Relaxed point defects in HoNdTeSiO4 (Pbcm)

Each is one defect in a periodic cell, named by the atoms that it adds and removes. Nearby atoms may have rearranged, and its site needn't be the most stable one. Unless it was free, the lattice is the bulk crystal's, which may come from another functional.

One interstitial Te atom (Ho8Nd8O32Si8Te9, charge -1, atomic moments summing to 0.7 μB), loosely relaxed in r2SCAN:
65
Lattice="6.3526 -7.0754 0 -6.3526 -7.0754 0 0 0 -10.8131" pbc="T T T"
Nd 2.433 -8.791 -10.767
O -1.653 -10.089 -10.44
O -4.621 -6.493 -10.36
O 1.701 -6.524 -10.428
O -1.731 -2.963 -10.397
O -0.093 -4.912 -9.573
O 0.282 -1.61 -9.574
O -0.281 -12.238 -9.542
O 0.187 -8.575 -9.505
Te 2.264 -10.66 -8.103
Ho -0.676 -10.382 -8.111
Te -3.25 -8.749 -8.108
Te 3.941 -7.587 -8.114
Ho -5.617 -6.812 -8.115
Ho 0.741 -6.771 -8.113
Te -2.153 -6.202 -8.118
Te 2.732 -4.53 -8.109
Ho -0.806 -3.251 -8.11
O -0.28 -12.243 -6.68
O 0.19 -8.569 -6.718
O -0.094 -4.916 -6.651
O 0.285 -1.607 -6.65
O -4.619 -6.495 -5.862
O -1.652 -10.084 -5.788
O 1.701 -6.527 -5.795
O -1.73 -2.96 -5.83
Si 0.737 -12.369 -5.402
Si -0.745 -8.795 -5.405
Nd 2.435 -8.794 -5.442
Si 0.8 -5.247 -5.364
Si -0.733 -1.756 -5.391
Nd 3.947 -5.274 -5.333
Nd -2.428 -5.172 -5.302
Nd -3.924 -8.755 -5.17
O -1.717 -7.565 -4.961
O 1.658 -11.114 -4.924
O 4.684 -7.589 -4.918
O 1.771 -4.039 -4.867
O -0.242 -12.552 -4.082
O 0.278 -8.935 -4.11
O -0.244 -5.431 -4.087
O 0.247 -1.937 -4.066
Ho 0.708 -10.845 -2.706
Te -2.463 -10.16 -2.71
Ho -0.67 -7.321 -2.704
Ho 5.612 -7.347 -2.705
Te -3.805 -6.59 -2.706
Te 2.554 -6.602 -2.704
Ho 0.728 -3.818 -2.707
Te -2.58 -3.022 -2.708
O -0.241 -12.55 -1.327
O 0.279 -8.937 -1.3
O -0.242 -5.431 -1.324
O 0.244 -1.939 -1.346
O 1.657 -11.11 -0.484
O 4.683 -7.591 -0.491
O 1.772 -4.039 -0.547
O -1.718 -7.569 -0.45
Nd -3.926 -8.749 -0.248
Nd 3.946 -5.282 -0.085
Nd -2.429 -5.179 -0.12
Si 0.736 -12.365 -0.007
Si -0.746 -8.8 -0.007
Si 0.801 -5.245 -0.047
Si -0.734 -1.758 -0.02

One interstitial Nd atom (Ho8Nd9O32Si8Te8, charge +3), loosely relaxed in r2SCAN:
65
Lattice="6.3526 -7.0754 0 -6.3526 -7.0754 0 0 0 -10.8131" pbc="T T T"
Si -0.759 -8.737 -10.695
O -1.732 -7.417 -10.736
O -1.697 -2.963 -10.456
O -1.679 -10.04 -10.395
O 1.664 -6.551 -10.416
O -4.623 -6.445 -10.419
O 0.27 -1.57 -9.577
O -0.282 -12.212 -9.518
O -0.309 -5.118 -9.54
O 0.293 -8.69 -9.425
Ho -0.735 -10.427 -8.113
Te -3.336 -8.609 -8.104
Te 3.947 -7.853 -8.112
Ho 1.292 -7.07 -8.105
Ho -5.719 -6.791 -8.112
Nd -1.672 -6.364 -8.139
Te 2.671 -4.545 -8.117
Te -3.638 -4.205 -8.113
Ho -0.523 -3.184 -8.113
O 0.295 -8.698 -6.789
O -0.276 -12.214 -6.706
O -0.31 -5.146 -6.701
O 0.275 -1.572 -6.649
O -1.676 -10.053 -5.827
O 1.666 -6.556 -5.804
O -4.619 -6.452 -5.799
O -1.684 -2.973 -5.775
Si -0.748 -8.76 -5.515
Si 0.713 -12.332 -5.395
O -1.713 -7.441 -5.41
Si 0.709 -5.3 -5.41
Si -0.733 -1.728 -5.365
Nd 2.455 -8.738 -5.251
Nd 3.898 -5.207 -5.305
Nd -3.943 -8.723 -5.191
Nd -2.51 -5.081 -5.093
O 1.645 -4.041 -4.972
O 1.608 -11.04 -4.934
O 4.665 -7.556 -4.931
O 0.187 -8.837 -4.151
O -0.271 -12.499 -4.078
O -0.287 -5.44 -4.091
O 0.256 -1.88 -4.051
Ho 0.58 -10.812 -2.706
Te -2.516 -10.129 -2.702
Ho -0.606 -7.269 -2.73
Ho 5.633 -7.293 -2.706
Te -3.752 -6.653 -2.7
Te 2.522 -6.601 -2.71
Ho 0.702 -3.789 -2.707
Te -2.569 -3.016 -2.708
O 0.253 -1.875 -1.359
O -0.273 -12.499 -1.333
O 0.165 -8.798 -1.253
O -0.291 -5.458 -1.329
O 1.595 -11.029 -0.479
O 4.66 -7.548 -0.482
O 1.641 -4.044 -0.457
Nd -2.515 -5.071 -0.329
Nd -3.951 -8.72 -0.202
Nd 2.443 -8.728 -0.163
Nd 3.893 -5.202 -0.113
Si 0.707 -12.326 -0.015
Si 0.706 -5.301 -0.013
Si -0.741 -1.722 -0.048

One interstitial Nd atom (Ho8Nd9O32Si8Te8, charge +4, atomic moments summing to 0.7 μB), loosely relaxed in r2SCAN:
65
Lattice="6.3526 -7.0754 0 -6.3526 -7.0754 0 0 0 -10.8131" pbc="T T T"
Si 0.717 -5.259 -10.776
Si -0.772 -8.723 -10.677
O -1.81 -7.445 -10.615
O -1.613 -10.071 -10.4
O -4.586 -6.46 -10.437
O 1.727 -6.476 -10.387
O -1.708 -2.954 -10.401
O 0.21 -1.518 -9.567
O -0.243 -12.253 -9.529
O 0.238 -8.566 -9.384
O -0.259 -5.162 -9.44
Ho -0.52 -10.445 -8.114
Te -3.583 -9.104 -8.116
Te 3.803 -7.835 -8.112
Nd -1.745 -6.881 -8.118
Ho -5.738 -6.813 -8.11
Ho 1.166 -6.794 -8.11
Te 3.195 -4.77 -8.101
Te -3.586 -4.35 -8.107
Ho -0.68 -3.212 -8.114
O 0.247 -8.573 -6.838
O -0.257 -5.159 -6.784
O -0.242 -12.246 -6.693
O 0.212 -1.523 -6.658
O -1.619 -10.066 -5.822
O -4.588 -6.46 -5.787
O 1.725 -6.477 -5.833
O -1.71 -2.952 -5.825
O -1.807 -7.441 -5.625
Si -0.772 -8.721 -5.549
Si 0.739 -12.342 -5.385
Si 0.716 -5.259 -5.446
Si -0.772 -1.706 -5.373
Nd 2.426 -8.69 -5.271
Nd -3.98 -8.69 -5.152
Nd 3.939 -5.166 -5.178
Nd -2.501 -5.064 -5.145
O 1.642 -3.989 -5.021
O 1.596 -11.018 -4.943
O 4.629 -7.543 -4.913
O 0.159 -8.727 -4.192
O -0.233 -12.519 -4.058
O -0.289 -5.433 -4.136
O 0.22 -1.881 -4.057
Ho 0.627 -10.835 -2.703
Te -2.497 -10.086 -2.709
Ho 5.619 -7.32 -2.706
Ho -0.564 -7.226 -2.702
Te -3.689 -6.611 -2.704
Te 2.488 -6.58 -2.705
Ho 0.661 -3.772 -2.704
Te -2.585 -3.002 -2.707
O -0.233 -12.521 -1.352
O 0.22 -1.878 -1.354
O -0.286 -5.434 -1.273
O 0.165 -8.732 -1.218
O 1.595 -11.019 -0.464
O 4.627 -7.544 -0.499
O 1.643 -3.99 -0.386
Nd -3.982 -8.688 -0.261
Nd -2.503 -5.068 -0.278
Nd 3.935 -5.166 -0.24
Nd 2.425 -8.685 -0.129
Si 0.737 -12.344 -0.024
Si -0.773 -1.706 -0.039

One interstitial Nd atom (Ho8Nd9O32Si8Te8, charge +2, atomic moments summing to 0.7 μB), loosely relaxed in r2SCAN:
65
Lattice="6.3526 -7.0754 0 -6.3526 -7.0754 0 0 0 -10.8131" pbc="T T T"
Si -0.765 -8.747 -10.726
O -1.834 -2.869 -10.491
O -1.686 -10.034 -10.389
O 1.594 -6.503 -10.364
O -4.686 -6.45 -10.415
O -0.343 -4.856 -9.671
O 0.255 -1.61 -9.587
O -0.308 -12.178 -9.506
O 0.203 -8.599 -9.387
Nd -1.434 -6.524 -8.48
Ho -0.733 -10.409 -8.084
Te 4.009 -7.799 -8.104
Ho -5.7 -6.757 -8.107
Te 2.672 -4.481 -8.114
Te -3.616 -4.25 -8.086
Ho -0.576 -3.181 -8.076
Te -3.334 -8.493 -8.043
Ho 1.365 -7.067 -7.996
O -0.293 -5.174 -6.75
O -0.283 -12.213 -6.692
O 0.35 -8.782 -6.702
O 0.294 -1.593 -6.633
O -1.672 -10.078 -5.811
O 1.683 -6.564 -5.776
O -4.66 -6.494 -5.785
O -1.658 -2.997 -5.776
Si 0.705 -12.352 -5.381
Si -0.704 -8.831 -5.436
Si 0.704 -5.298 -5.441
Si -0.716 -1.744 -5.358
Nd 2.487 -8.818 -5.271
Nd 3.893 -5.236 -5.319
Nd -3.928 -8.735 -5.163
O -1.65 -7.53 -5.153
Nd -2.497 -5.167 -5.227
O 1.648 -4.046 -4.991
O 1.628 -11.091 -4.917
O 4.676 -7.576 -4.926
O -0.293 -12.503 -4.073
O 0.252 -8.927 -4.086
O -0.29 -5.429 -4.124
O 0.263 -1.892 -4.038
Ho -0.641 -7.275 -2.772
Ho 0.617 -10.824 -2.701
Te -2.517 -10.13 -2.691
Ho 5.626 -7.292 -2.697
Te -3.783 -6.623 -2.691
Te 2.516 -6.6 -2.704
Ho 0.687 -3.794 -2.731
Te -2.586 -3.038 -2.737
O -0.29 -5.45 -1.371
O 0.222 -1.889 -1.353
O -0.296 -12.472 -1.325
O 0.183 -8.811 -1.254
O 1.57 -11.011 -0.462
O 4.669 -7.503 -0.49
O 1.679 -4.033 -0.525
Nd -2.556 -5.046 -0.273
Nd -3.978 -8.711 -0.187
Nd 2.435 -8.69 -0.16
Si 0.696 -5.239 -0.056
Nd 3.882 -5.19 -0.111
Si 0.678 -12.305 -0.003
O -1.735 -7.431 -0.033
Si -0.774 -1.709 -0.047

One interstitial Ho atom (Ho9Nd8O32Si8Te8, charge +3), loosely relaxed in r2SCAN:
65
Lattice="6.3526 -7.0754 0 -6.3526 -7.0754 0 0 0 -10.8131" pbc="T T T"
Si 0.798 -12.344 -10.791
Si -0.75 -8.778 -10.714
O 1.636 -6.539 -10.368
O -4.377 -6.352 -10.353
O -1.653 -2.991 -10.446
O -1.662 -10.07 -10.32
O -0.203 -12.266 -9.493
O -0.373 -5.237 -9.502
O 0.286 -1.517 -9.54
O 0.28 -8.668 -9.431
Ho -2.389 -6.085 -9.245
Ho -0.664 -10.428 -8.095
Te 3.826 -7.586 -8.142
Ho 0.853 -6.849 -8.055
Te 2.517 -4.188 -8.14
Ho -0.636 -3.213 -8.077
Te 2.537 -11.001 -8.047
Ho -5.757 -6.848 -7.983
Te -2.834 -8.216 -7.802
O -0.301 -12.251 -6.681
O 0.258 -8.734 -6.71
O -0.346 -5.208 -6.743
O 0.29 -1.641 -6.674
O -1.669 -3.025 -5.86
O -4.705 -6.552 -5.819
O 1.626 -6.555 -5.841
O -1.67 -10.156 -5.747
Nd 2.432 -8.839 -5.486
Si 0.691 -12.389 -5.365
Si -0.725 -8.89 -5.395
Si 0.659 -5.309 -5.424
Nd 3.857 -5.314 -5.393
Si -0.735 -1.777 -5.388
Nd -2.495 -5.296 -5.343
Nd -3.944 -8.862 -5.125
O 4.674 -7.594 -4.99
O 1.63 -4.084 -4.953
O 1.66 -11.157 -4.928
O -1.655 -7.627 -4.946
O -0.31 -12.526 -4.063
O 0.298 -9.007 -4.098
O -0.336 -5.433 -4.108
O 0.23 -1.944 -4.059
Te 3.71 -9.86 -2.896
Ho -0.608 -7.361 -2.803
Ho 0.587 -10.847 -2.704
Ho 5.644 -7.303 -2.7
Te -3.832 -6.749 -2.748
Te 2.521 -6.575 -2.695
Ho 0.74 -3.829 -2.706
Te -2.527 -10.178 -2.603
O -0.288 -5.479 -1.355
O -0.202 -12.599 -1.263
O 0.189 -8.85 -1.25
O 0.284 -1.882 -1.323
Nd -2.513 -4.821 -0.935
O 1.606 -11.023 -0.524
O 4.646 -7.586 -0.48
O 1.582 -4.061 -0.427
O -1.773 -7.499 -0.085
Nd -3.936 -8.885 -0.005
Nd 2.415 -8.712 -0.049
Si 0.661 -5.326 0.001
Nd 3.909 -5.289 -0.012
Si -0.718 -1.718 -0.025

One interstitial Ho atom (Ho9Nd8O32Si8Te8, charge +2, atomic moments summing to 0.7 μB), loosely relaxed in r2SCAN:
65
Lattice="6.3526 -7.0754 0 -6.3526 -7.0754 0 0 0 -10.8131" pbc="T T T"
Si 0.787 -12.357 -10.795
Nd -3.929 -8.874 -10.811
Nd 2.43 -8.774 -10.81
Si 0.704 -5.327 -10.802
Nd 3.922 -5.306 -10.811
Si -0.744 -8.781 -10.725
O 1.67 -6.551 -10.361
O -4.43 -6.401 -10.358
O -1.652 -3.023 -10.425
O -1.661 -10.067 -10.322
O -0.211 -12.259 -9.492
O -0.301 -5.222 -9.477
O 0.284 -1.544 -9.531
O 0.269 -8.65 -9.432
Ho -2.35 -6.008 -9.317
Ho -0.681 -10.406 -8.092
Te 3.849 -7.568 -8.123
Ho 0.85 -6.829 -8.057
Te 2.523 -4.138 -8.124
Ho -0.642 -3.2 -8.073
Te 2.516 -10.968 -8.031
Ho -5.724 -6.831 -8.004
Te -2.823 -8.109 -7.792
O -0.308 -12.237 -6.687
O 0.247 -8.715 -6.705
O -0.341 -5.196 -6.735
O 0.284 -1.632 -6.672
O -1.676 -3.024 -5.862
O -1.675 -10.138 -5.75
O 1.628 -6.553 -5.837
O -4.716 -6.536 -5.834
Nd 2.423 -8.848 -5.489
Si 0.676 -12.381 -5.367
Si -0.732 -8.873 -5.387
Nd -2.508 -5.297 -5.359
Si 0.661 -5.308 -5.418
Nd 3.86 -5.316 -5.399
Si -0.74 -1.781 -5.388
Nd -3.951 -8.877 -5.17
O 4.671 -7.601 -4.982
O 1.638 -4.088 -4.953
O 1.642 -11.157 -4.904
O -1.662 -7.613 -4.934
O -0.332 -12.528 -4.071
O 0.292 -8.995 -4.093
O -0.334 -5.43 -4.106
O 0.223 -1.963 -4.063
Te 3.685 -9.858 -2.874
Ho -0.62 -7.35 -2.785
Te -3.903 -6.794 -2.783
Ho 0.583 -10.848 -2.693
Ho 5.641 -7.317 -2.693
Te 2.531 -6.565 -2.696
Ho 0.753 -3.835 -2.702
Te -2.514 -10.174 -2.604
O -0.227 -12.606 -1.261
O 0.205 -8.86 -1.253
O -0.242 -5.483 -1.338
O 0.277 -1.925 -1.316
Nd -2.527 -4.905 -1.014
O 1.584 -11.038 -0.534
O 4.649 -7.614 -0.466
O 1.629 -4.066 -0.415
O -1.758 -7.506 -0.146
Si -0.721 -1.755 -0.018

One interstitial Si atom (Ho8Nd8O32Si9Te8, charge +4), loosely relaxed in r2SCAN:
65
Lattice="6.3526 -7.0754 0 -6.3526 -7.0754 0 0 0 -10.8131" pbc="T T T"
Si -0.709 -8.868 -10.806
Si 0.634 -5.346 -10.794
O -1.696 -10.09 -10.376
O -4.616 -6.464 -10.372
O -1.592 -2.989 -10.369
O 1.593 -6.56 -10.324
O 0.3 -1.461 -9.554
O -0.238 -12.183 -9.479
O 0.335 -8.802 -9.504
O -0.474 -5.333 -9.397
Ho -0.785 -10.401 -8.112
Te -2.602 -7.882 -8.114
Te 3.873 -7.545 -8.111
Ho 1.029 -7.111 -8.113
Ho -5.629 -6.726 -8.112
Si -1.54 -5.682 -8.112
Te -3.482 -4.174 -8.112
Te 2.465 -3.972 -8.112
Ho -0.573 -2.908 -8.114
O -0.474 -5.332 -6.828
O -0.236 -12.182 -6.746
O 0.336 -8.801 -6.718
O 0.301 -1.464 -6.67
O 1.592 -6.559 -5.898
O -4.617 -6.466 -5.852
O -1.593 -2.988 -5.857
O -1.697 -10.089 -5.848
Si 0.715 -12.345 -5.411
Si -0.71 -8.868 -5.419
Si 0.634 -5.345 -5.43
Nd 3.862 -5.249 -5.382
Si -0.701 -1.716 -5.368
Nd -3.901 -8.795 -5.285
Nd 2.469 -8.771 -5.23
Nd -2.552 -5.2 -5.088
O 1.662 -11.09 -4.966
O -1.667 -7.609 -5.007
O 1.541 -4.065 -5.049
O 4.655 -7.584 -4.919
O -0.3 -12.506 -4.124
O 0.262 -9 -4.09
O -0.351 -5.469 -4.13
O 0.294 -1.879 -4.072
Ho 0.625 -10.869 -2.706
Te -2.594 -10.219 -2.707
Ho -0.71 -7.404 -2.706
Ho 5.646 -7.293 -2.705
Te -3.865 -6.699 -2.7
Te 2.475 -6.627 -2.706
Ho 0.648 -3.795 -2.705
Te -2.54 -3.066 -2.707
O -0.299 -12.506 -1.288
O 0.264 -8.999 -1.321
O -0.349 -5.471 -1.282
O 0.296 -1.879 -1.338
O 4.654 -7.585 -0.492
O 1.661 -11.09 -0.446
O -1.667 -7.61 -0.403
O 1.541 -4.066 -0.363
Nd -2.554 -5.209 -0.333
Nd 2.468 -8.766 -0.167
Nd -3.9 -8.79 -0.113
Si 0.714 -12.345 0
Nd 3.859 -5.252 -0.042
Si -0.7 -1.716 -0.044

One interstitial Si atom (Ho8Nd8O32Si9Te8, charge +3, atomic moments summing to 0.6 μB), loosely relaxed in r2SCAN:
65
Lattice="6.3526 -7.0754 0 -6.3526 -7.0754 0 0 0 -10.8131" pbc="T T T"
Si -0.719 -8.855 -10.812
Si 0.59 -5.325 -10.739
O -1.682 -10.099 -10.396
O -4.645 -6.476 -10.395
O -1.592 -2.995 -10.372
O 1.567 -6.535 -10.292
O 0.297 -1.482 -9.552
O -0.273 -12.205 -9.507
O 0.304 -8.756 -9.504
O -0.532 -5.312 -9.348
Te 2.706 -11.117 -8.199
Te -2.651 -7.902 -8.175
Ho -0.741 -10.394 -8.129
Te 3.875 -7.523 -8.115
Ho 1.006 -7.036 -8.084
Ho -5.63 -6.728 -8.126
Te 2.503 -3.978 -8.108
Ho -0.605 -2.95 -8.124
Si -1.634 -5.657 -7.954
O -0.239 -5.316 -6.835
O -0.246 -12.192 -6.743
O 0.334 -8.759 -6.721
O 0.308 -1.484 -6.682
O -1.678 -10.084 -5.854
O -4.608 -6.465 -5.881
O -1.582 -3.004 -5.88
O 1.69 -6.576 -5.836
Si 0.723 -12.354 -5.421
Si -0.704 -8.853 -5.425
Si 0.707 -5.356 -5.407
Nd 3.886 -5.264 -5.377
Si -0.688 -1.735 -5.38
Nd -3.887 -8.803 -5.297
Nd 2.485 -8.799 -5.262
Nd -2.527 -5.205 -5.15
O 1.657 -11.099 -4.953
O -1.668 -7.6 -5.024
O 1.613 -4.077 -5.005
O 4.663 -7.61 -4.925
O -0.29 -12.529 -4.131
O 0.267 -8.986 -4.096
O -0.314 -5.474 -4.126
O 0.301 -1.904 -4.082
Ho 0.632 -10.87 -2.712
Te -2.579 -10.215 -2.71
Ho -0.709 -7.387 -2.702
Ho 5.635 -7.312 -2.71
Te -3.851 -6.684 -2.723
Te 2.483 -6.624 -2.675
Ho 0.659 -3.811 -2.692
Te -2.536 -3.079 -2.701
O -0.323 -12.529 -1.314
O 0.267 -8.98 -1.318
O -0.364 -5.466 -1.252
O 0.286 -1.877 -1.342
O 1.623 -11.107 -0.497
O 4.646 -7.592 -0.478
O -1.686 -7.609 -0.421
Nd -2.569 -5.216 -0.289
O 1.511 -4.055 -0.338
Nd -3.908 -8.796 -0.14
Nd 2.454 -8.789 -0.114
Si 0.685 -12.359 -0.025
Nd 3.841 -5.263 -0.036
Si -0.705 -1.72 -0.04

O in place of one Nd atom (Ho8Nd7O33Si8Te8, charge +1), loosely relaxed in r2SCAN:
64
Lattice="6.3526 -7.0754 0 -6.3526 -7.0754 0 0 0 -10.8131" pbc="T T T"
Si 0.834 -12.284 -10.789
Nd 2.491 -9.048 -10.806
O -1.625 -10.086 -10.397
O -4.999 -6.732 -10.447
O 1.767 -6.582 -10.388
O -1.651 -3.009 -10.29
O -3.918 -4.47 -10.06
O -0.234 -12.177 -9.465
O 0.313 -8.735 -9.485
O 0.351 -1.772 -9.506
O -0.065 -5.167 -9.432
Ho -5.862 -6.954 -8.281
Te -3.439 -4.759 -8.261
Ho 0.775 -6.843 -8.175
Ho -0.604 -3.396 -8.226
Ho -0.66 -10.406 -8.141
Te 3.704 -7.744 -8.105
Te -2.729 -7.491 -8.14
Te 2.751 -3.913 -8.107
O -0.247 -12.342 -6.758
O 0.288 -8.676 -6.754
O -0.237 -5.199 -6.71
O 0.29 -1.681 -6.733
O -1.617 -10.087 -5.865
O 1.745 -6.545 -5.87
O -1.713 -3.039 -5.839
O -4.592 -6.601 -5.662
Si 0.788 -12.397 -5.466
Nd -3.907 -8.895 -5.509
O 1.785 -11.115 -5.363
Si -0.702 -8.81 -5.432
Si 0.772 -5.324 -5.418
Nd 3.962 -5.336 -5.446
Si -0.703 -1.822 -5.423
Nd 2.457 -8.81 -5.335
Nd -2.374 -5.318 -5.302
O -1.715 -7.603 -5.026
O 4.73 -7.633 -4.98
O 1.752 -4.108 -4.969
O -0.209 -12.449 -4.143
O 0.293 -8.944 -4.132
O -0.22 -5.449 -4.101
O 0.29 -1.974 -4.105
Ho 0.356 -10.736 -2.665
Te -2.663 -9.938 -2.746
Te 2.779 -6.718 -2.734
Ho 0.767 -3.816 -2.665
Ho 5.763 -7.277 -2.646
Ho -0.689 -7.194 -2.563
Te -2.797 -3.256 -2.643
Te -3.494 -6.016 -2.467
O 0.312 -8.704 -1.358
O -0.084 -5.459 -1.375
O -0.309 -12.62 -1.314
O 0.296 -1.972 -1.346
O 0.991 -10.79 -0.665
O -1.712 -7.652 -0.418
O 4.72 -7.678 -0.446
O 1.794 -4.098 -0.438
Nd -3.831 -8.776 -0.004
Si -0.675 -8.821 -0.021
Nd 3.961 -5.359 0
Si 0.786 -5.33 -0.002
Si -0.678 -1.842 -0.001

O in place of one Nd atom (Ho8Nd7O33Si8Te8, charge +3), loosely relaxed in r2SCAN:
64
Lattice="6.3526 -7.0754 0 -6.3526 -7.0754 0 0 0 -10.8131" pbc="T T T"
Nd -3.923 -8.893 -10.778
Si -0.759 -8.822 -10.78
O -5.061 -6.702 -10.527
O 1.679 -6.532 -10.376
O -1.653 -10.11 -10.33
O -1.813 -2.88 -10.325
O -0.44 -12.273 -9.468
O 0.273 -1.766 -9.545
O 0.217 -8.657 -9.449
O -0.133 -5.108 -9.416
Te -3.228 -4.854 -9.039
Ho -5.967 -6.967 -8.31
Ho -0.64 -3.338 -8.192
Ho -0.671 -10.403 -8.129
Te 3.679 -7.694 -8.111
Te -2.831 -7.417 -8.121
Ho 0.746 -6.794 -8.138
Te 2.674 -3.864 -8.07
O -0.103 -12.448 -6.727
O 0.264 -8.653 -6.734
O -0.251 -5.168 -6.707
O 0.311 -1.568 -6.698
O -1.616 -10.105 -5.891
O 1.734 -6.521 -5.877
O -1.697 -2.986 -5.877
O 1.919 -11.131 -5.626
Si 0.893 -12.385 -5.407
Nd -3.911 -8.886 -5.4
Si -0.701 -8.846 -5.403
Nd 2.441 -8.808 -5.416
Nd -2.33 -5.309 -5.409
Si 0.766 -5.307 -5.408
Nd 3.978 -5.31 -5.416
Si -0.701 -1.77 -5.414
O -4.433 -6.562 -5.178
O -1.699 -7.631 -4.944
O 4.736 -7.587 -4.924
O 1.736 -4.096 -4.937
O -0.109 -12.323 -4.09
O 0.31 -9.045 -4.118
O -0.254 -5.445 -4.111
O 0.263 -1.964 -4.083
Te -2.674 -9.993 -2.714
Ho 5.683 -7.287 -2.69
Te 2.675 -6.748 -2.745
Ho 0.743 -3.82 -2.68
Te -2.83 -3.191 -2.705
Ho -0.638 -7.275 -2.625
Ho 0.384 -10.722 -2.509
Te -3.233 -5.759 -1.784
O -0.441 -12.492 -1.352
O -0.133 -5.505 -1.402
O 0.219 -1.956 -1.369
O 0.275 -8.846 -1.272
O -1.812 -7.733 -0.493
O 4.699 -7.579 -0.489
O 1.679 -4.08 -0.443
O 1.29 -10.985 -0.296
Si 0.529 -12.382 -0.004
Nd 2.43 -8.793 -0.027
O -2.533 -5.304 -0.006
Si 0.665 -5.306 -0.002
Nd 3.796 -5.306 -0.003
Si -0.76 -1.791 -0.039

O in place of one Nd atom (Ho8Nd7O33Si8Te8, charge -1), loosely relaxed in r2SCAN:
64
Lattice="6.3526 -7.0754 0 -6.3526 -7.0754 0 0 0 -10.8131" pbc="T T T"
Nd 2.582 -8.984 -10.792
Si 0.674 -5.306 -10.811
Si -0.656 -1.731 -10.797
O -3.369 -6.394 -10.504
O -1.514 -10.17 -10.441
O 1.665 -6.552 -10.391
O -4.836 -6.52 -10.278
O -1.632 -2.917 -10.313
O -0.35 -12.299 -9.488
O 0.357 -8.729 -9.506
O 0.294 -1.589 -9.465
O -0.141 -5.131 -9.401
Ho 0.693 -6.839 -8.171
Ho -0.77 -3.348 -8.235
Te 2.617 -11.192 -8.097
Ho -0.52 -10.421 -8.121
Te -2.921 -8.183 -8.133
Te 3.674 -7.391 -8.104
Ho -5.74 -6.878 -8.059
Te 2.839 -3.991 -8.096
O -0.3 -12.24 -6.695
O 0.26 -8.648 -6.744
O -0.313 -5.168 -6.73
O 0.266 -1.649 -6.715
O -4.684 -6.52 -5.882
O 1.67 -6.497 -5.875
O -1.726 -2.981 -5.878
O -1.632 -10.073 -5.793
Si 0.701 -12.378 -5.393
Si -0.722 -8.787 -5.417
Nd 2.449 -8.785 -5.37
Si 0.692 -5.28 -5.424
Si -0.736 -1.78 -5.422
Nd -2.477 -5.208 -5.288
Nd 3.894 -5.235 -5.319
Nd -3.93 -8.756 -5.204
O -1.714 -7.545 -5.072
O 4.688 -7.586 -5.002
O 1.654 -4.036 -4.997
O 1.628 -11.122 -4.932
O -0.298 -12.547 -4.096
O 0.287 -8.905 -4.124
O -0.292 -5.43 -4.11
O 0.234 -1.945 -4.098
Te -3.846 -6.622 -2.761
Ho 0.723 -10.857 -2.684
Te -2.509 -10.215 -2.722
Ho 5.642 -7.359 -2.708
Te 2.57 -6.624 -2.747
Te -2.555 -3.067 -2.74
Ho -0.689 -7.275 -2.586
Ho 0.676 -3.838 -2.632
O 0.434 -8.979 -1.371
O -0.196 -5.473 -1.363
O -0.319 -12.544 -1.322
O 0.317 -1.888 -1.311
O -1.51 -7.721 -0.534
O 4.719 -7.584 -0.459
O 1.49 -11.041 -0.438
O 1.665 -4.066 -0.431
Nd -3.733 -8.575 -0.266
Si -0.569 -8.924 -0.056
Nd 3.836 -5.273 -0.104
Si 0.629 -12.292 -0.001

O in place of one Nd atom (Ho8Nd7O33Si8Te8, charge -3), loosely relaxed in r2SCAN:
64
Lattice="6.3526 -7.0754 0 -6.3526 -7.0754 0 0 0 -10.8131" pbc="T T T"
Si 0.815 -12.364 -10.62
O -5.148 -6.869 -10.618
O -1.613 -10.053 -10.401
O 1.76 -6.567 -10.44
O -1.578 -2.959 -10.383
O -0.483 -12.241 -9.523
O 0.316 -8.659 -9.534
O -0.115 -5.18 -9.485
O 0.384 -1.77 -9.479
O -4.481 -5.28 -9.073
Ho -0.631 -3.391 -8.276
Te 2.621 -10.716 -8.231
Ho -0.745 -10.318 -8.151
Ho -5.701 -6.901 -8.222
Ho 0.748 -6.82 -8.179
Te 3.75 -7.691 -8.079
Te -2.58 -7.547 -8.131
Te 2.669 -4.106 -8.106
O -0.265 -12.178 -6.761
O 0.305 -8.654 -6.717
O -0.255 -5.178 -6.735
O 0.33 -1.67 -6.725
O -4.654 -6.481 -5.963
O -1.665 -3.028 -5.858
O -1.641 -10.054 -5.847
O 1.714 -6.532 -5.847
Si 0.735 -12.342 -5.464
Nd -3.872 -8.798 -5.409
Si -0.681 -8.811 -5.412
Nd -2.441 -5.276 -5.422
Si 0.739 -5.302 -5.43
Nd 3.93 -5.269 -5.395
Si -0.683 -1.801 -5.433
Nd 2.486 -8.785 -5.247
O 1.714 -11.122 -5.027
O -1.657 -7.581 -4.987
O 4.748 -7.597 -5.025
O 1.696 -4.063 -4.995
O -0.247 -12.521 -4.152
O 0.303 -8.964 -4.104
O -0.265 -5.453 -4.136
O 0.31 -1.944 -4.126
Te -2.514 -10.177 -2.76
Te -3.802 -6.636 -2.778
Te 2.648 -6.63 -2.765
Te -2.522 -3.095 -2.752
Ho 5.771 -7.3 -2.654
Ho 0.729 -3.83 -2.684
Ho 0.732 -10.921 -2.589
Ho -0.725 -7.292 -2.634
O 0.366 -8.963 -1.355
O -0.109 -5.516 -1.415
O 0.347 -1.961 -1.356
O -0.271 -12.46 -1.301
O -1.613 -7.66 -0.555
O 1.562 -11.07 -0.46
O 4.787 -7.604 -0.458
O 1.716 -4.069 -0.464
Nd 2.606 -8.958 -0.066
Nd -3.786 -8.678 -0.127
Nd 3.949 -5.257 -0.124
Si -0.637 -8.835 -0.05
Si 0.752 -5.337 -0.044
Si -0.594 -1.767 -0.011
